Relaxed crystal structures

OsI3 (Pmmn), relaxed in r2SCAN+rVV10:
{"group": "Pmmn", "origin": 2, "cell": {"a": 12.17, "b": 6.227, "c": 7.039}, "sites": [["Os", "4e", 0.25, 0.4708, 0.2598], ["I", "2a", 0.25, 0.25, 0.5831], ["I", "2b", 0.25, 0.75, 0.9612], ["I", "4f", 0.4125, 0.25, 0.0993], ["I", "4f", 0.6009, 0.25, 0.5905]]}

RuI3 (Pmmn), no spin, relaxed in r2SCAN+rVV10:
{"group": "Pmmn", "origin": 2, "cell": {"a": 12.136, "b": 6.218, "c": 7.01}, "sites": [["Ru", "4e", 0.25, 0.4723, 0.2578], ["I", "2a", 0.25, 0.25, 0.5789], ["I", "2b", 0.25, 0.75, 0.9551], ["I", "4f", 0.4113, 0.25, 0.0983], ["I", "4f", 0.5993, 0.25, 0.5908]]}

K2OsI6 (P4/mnc), relaxed in r2SCAN+rVV10:
{"group": "P4/mnc", "cell": {"a": 7.507, "c": 11.905}, "sites": [["K", "4d", 0, 0.5, 0.25], ["Os", "2a", 0, 0, 0], ["I", "4e", 0, 0, 0.2285], ["I", "8h", 0.1924, 0.3028, 0]]}

LaBiI6 (P-6), relaxed in r2SCAN+rVV10:
{"group": "P-6", "cell": {"a": 9.315, "c": 4.343}, "sites": [["La", "1c", "1/3", "2/3", 0], ["Bi", "1f", "2/3", "1/3", 0.5], ["I", "3j", 0.405, 0.3031, 0], ["I", "3k", 0.6139, 0.7237, 0.5]]}

La2I5Br (Pm), relaxed in r2SCAN+rVV10:
{"group": "Pm", "cell": {"a": 8.679, "b": 4.632, "c": 8.571, "beta": 118.02}, "sites": [["La", "1a", 0.3333, 0, 0.6667], ["La", "1b", 0.6643, 0.5, 0.3364], ["Br", "1a", 0.4212, 0, 0.3218], ["I", "1a", 0.7075, 0, 0.0881], ["I", "1a", 0.9192, 0, 0.618], ["I", "1b", 0.6173, 0.5, 0.7057], ["I", "1b", 0.296, 0.5, 0.9264], ["I", "1b", 0.1017, 0.5, 0.3786]]}

LaI2Br (P-1), no spin, relaxed in r2SCAN+rVV10:
{"group": "P-1", "cell": {"a": 8.712, "b": 8.332, "c": 9.271, "alpha": 90.33, "beta": 89.91, "gamma": 119.76}, "sites": [["La", "2i", 0.3359, 0.6572, 0.1255], ["La", "2i", 0.3359, 0.6747, 0.6252], ["Br", "2i", 0.4131, 0.314, 0.1298], ["I", "2i", 0.3791, 0.2896, 0.6187], ["I", "2i", 0.7043, 0.079, 0.1159], ["Br", "2i", 0.6818, 0.0921, 0.6313], ["I", "2i", 0.9182, 0.6306, 0.1287], ["I", "2i", 0.9198, 0.6336, 0.6236]]}

LaI2Br (P-1), relaxed in r2SCAN+rVV10:
{"group": "P-1", "cell": {"a": 8.712, "b": 8.332, "c": 9.271, "alpha": 90.33, "beta": 89.91, "gamma": 119.76}, "sites": [["La", "2i", 0.3359, 0.6572, 0.1255], ["La", "2i", 0.3359, 0.6747, 0.6252], ["Br", "2i", 0.4131, 0.314, 0.1298], ["I", "2i", 0.3791, 0.2896, 0.6187], ["I", "2i", 0.7043, 0.079, 0.1159], ["Br", "2i", 0.6818, 0.0921, 0.6313], ["I", "2i", 0.9182, 0.6306, 0.1287], ["I", "2i", 0.9198, 0.6336, 0.6236]]}

LaI2Br (P-1), no spin, relaxed in r2SCAN+rVV10:
{"group": "P-1", "cell": {"a": 8.734, "b": 9.595, "c": 9.19, "alpha": 61.68, "beta": 89.92, "gamma": 115.85}, "sites": [["La", "2i", 0.3366, 0.6712, 0.792], ["La", "2i", 0.3336, 0.6664, 0.2914], ["Br", "2i", 0.4149, 0.3081, 0.9766], ["I", "2i", 0.3824, 0.2945, 0.4711], ["I", "2i", 0.7051, 0.0772, 0.0816], ["Br", "2i", 0.6841, 0.094, 0.5797], ["I", "2i", 0.9197, 0.6307, 0.812], ["I", "2i", 0.9133, 0.6273, 0.3097]]}

La4I9Br3 (Pm), relaxed in PBEsol:
{"group": "Pm", "cell": {"a": 8.54, "b": 9.173, "c": 8.528, "beta": 120.23}, "sites": [["La", "1a", 0.3333, 0, 0.6667], ["La", "1b", 0.3428, 0.5, 0.6876], ["La", "2c", 0.6697, 0.2456, 0.3431], ["Br", "1a", 0.4159, 0, 0.3278], ["I", "1b", 0.3883, 0.5, 0.3121], ["I", "1a", 0.7052, 0, 0.0902], ["Br", "1b", 0.6797, 0.5, 0.1042], ["Br", "1a", 0.9096, 0, 0.5958], ["I", "1b", 0.921, 0.5, 0.6266], ["I", "2c", 0.6293, 0.2501, 0.7204], ["I", "2c", 0.2923, 0.2397, 0.9239], ["I", "2c", 0.0882, 0.2535, 0.3847]]}

La4I9Br3 (P1), relaxed in PBEsol:
{"group": "P1", "cell": {"a": 8.581, "b": 8.388, "c": 9.166, "alpha": 90.2, "beta": 89.92, "gamma": 118.88}, "sites": [["La", "1a", 0.3359, 0.6572, 0.1255], ["La", "1a", 0.6628, 0.3352, 0.8796], ["La", "1a", 0.3347, 0.6736, 0.6341], ["La", "1a", 0.6676, 0.331, 0.3797], ["Br", "1a", 0.4169, 0.3217, 0.1308], ["Br", "1a", 0.5864, 0.6884, 0.8757], ["I", "1a", 0.3836, 0.3011, 0.6279], ["I", "1a", 0.617, 0.7078, 0.3851], ["I", "1a", 0.7037, 0.0785, 0.1239], ["I", "1a", 0.2937, 0.9219, 0.8878], ["Br", "1a", 0.6812, 0.0936, 0.6335], ["I", "1a", 0.2979, 0.9194, 0.3723], ["I", "1a", 0.9134, 0.6206, 0.1274], ["I", "1a", 0.0815, 0.3725, 0.8769], ["I", "1a", 0.9134, 0.6239, 0.6334], ["I", "1a", 0.0842, 0.3771, 0.3809]]}

La4I9Br3 (P1), relaxed in r2SCAN+rVV10:
{"group": "P1", "cell": {"a": 8.681, "b": 8.434, "c": 9.284, "alpha": 90.2, "beta": 89.92, "gamma": 118.68}, "sites": [["La", "1a", 0.3359, 0.6572, 0.1255], ["La", "1a", 0.6635, 0.3364, 0.8795], ["La", "1a", 0.3333, 0.6728, 0.6342], ["La", "1a", 0.6688, 0.3323, 0.3797], ["Br", "1a", 0.4173, 0.3225, 0.1307], ["Br", "1a", 0.5861, 0.6902, 0.875], ["I", "1a", 0.3851, 0.3009, 0.6278], ["I", "1a", 0.6164, 0.71, 0.386], ["I", "1a", 0.7046, 0.0792, 0.1233], ["I", "1a", 0.2931, 0.9225, 0.888], ["Br", "1a", 0.6831, 0.0945, 0.634], ["I", "1a", 0.2966, 0.92, 0.3719], ["I", "1a", 0.911, 0.6231, 0.1267], ["I", "1a", 0.083, 0.3705, 0.8775], ["I", "1a", 0.9131, 0.6264, 0.634], ["I", "1a", 0.084, 0.3744, 0.3804]]}

La4I9Br3 (Pm), relaxed in r2SCAN+rVV10:
{"group": "Pm", "cell": {"a": 13.78, "b": 4.392, "c": 9.8, "beta": 88.66}, "sites": [["La", "1a", 0.243, 0, 0.25], ["La", "1a", 0.7506, 0, 0.7433], ["La", "1b", 0.7334, 0.5, 0.2551], ["La", "1b", 0.2531, 0.5, 0.7274], ["I", "1a", 0.5656, 0, 0.2718], ["I", "1a", 0.4221, 0, 0.7203], ["I", "1b", 0.0753, 0.5, 0.2533], ["I", "1b", 0.9204, 0.5, 0.7444], ["Br", "1a", 0.1534, 0, 0.558], ["I", "1a", 0.1411, 0, 0.9259], ["I", "1a", 0.8551, 0, 0.432], ["I", "1a", 0.8482, 0, 0.0601], ["Br", "1b", 0.6542, 0.5, 0.5694], ["I", "1b", 0.6336, 0.5, 0.9368], ["Br", "1b", 0.3399, 0.5, 0.4212], ["I", "1b", 0.3548, 0.5, 0.0519]]}

La4I9Br3 (Pmm2), relaxed in r2SCAN+rVV10:
{"group": "Pmm2", "cell": {"a": 4.358, "b": 9.995, "c": 13.801}, "sites": [["La", "1a", 0, 0, 0], ["La", "1b", 0, 0.5, 0.4754], ["La", "1c", 0.5, 0, 0.4929], ["La", "1d", 0.5, 0.5, 0.9806], ["I", "1a", 0, 0, 0.66], ["I", "2g", 0, 0.1865, 0.3754], ["I", "2g", 0, 0.3136, 0.1007], ["I", "2h", 0.5, 0.1875, 0.8809], ["I", "2h", 0.5, 0.315, 0.5951], ["Br", "1b", 0, 0.5, 0.8345], ["Br", "1c", 0.5, 0, 0.1459], ["Br", "1d", 0.5, 0.5, 0.3293]]}
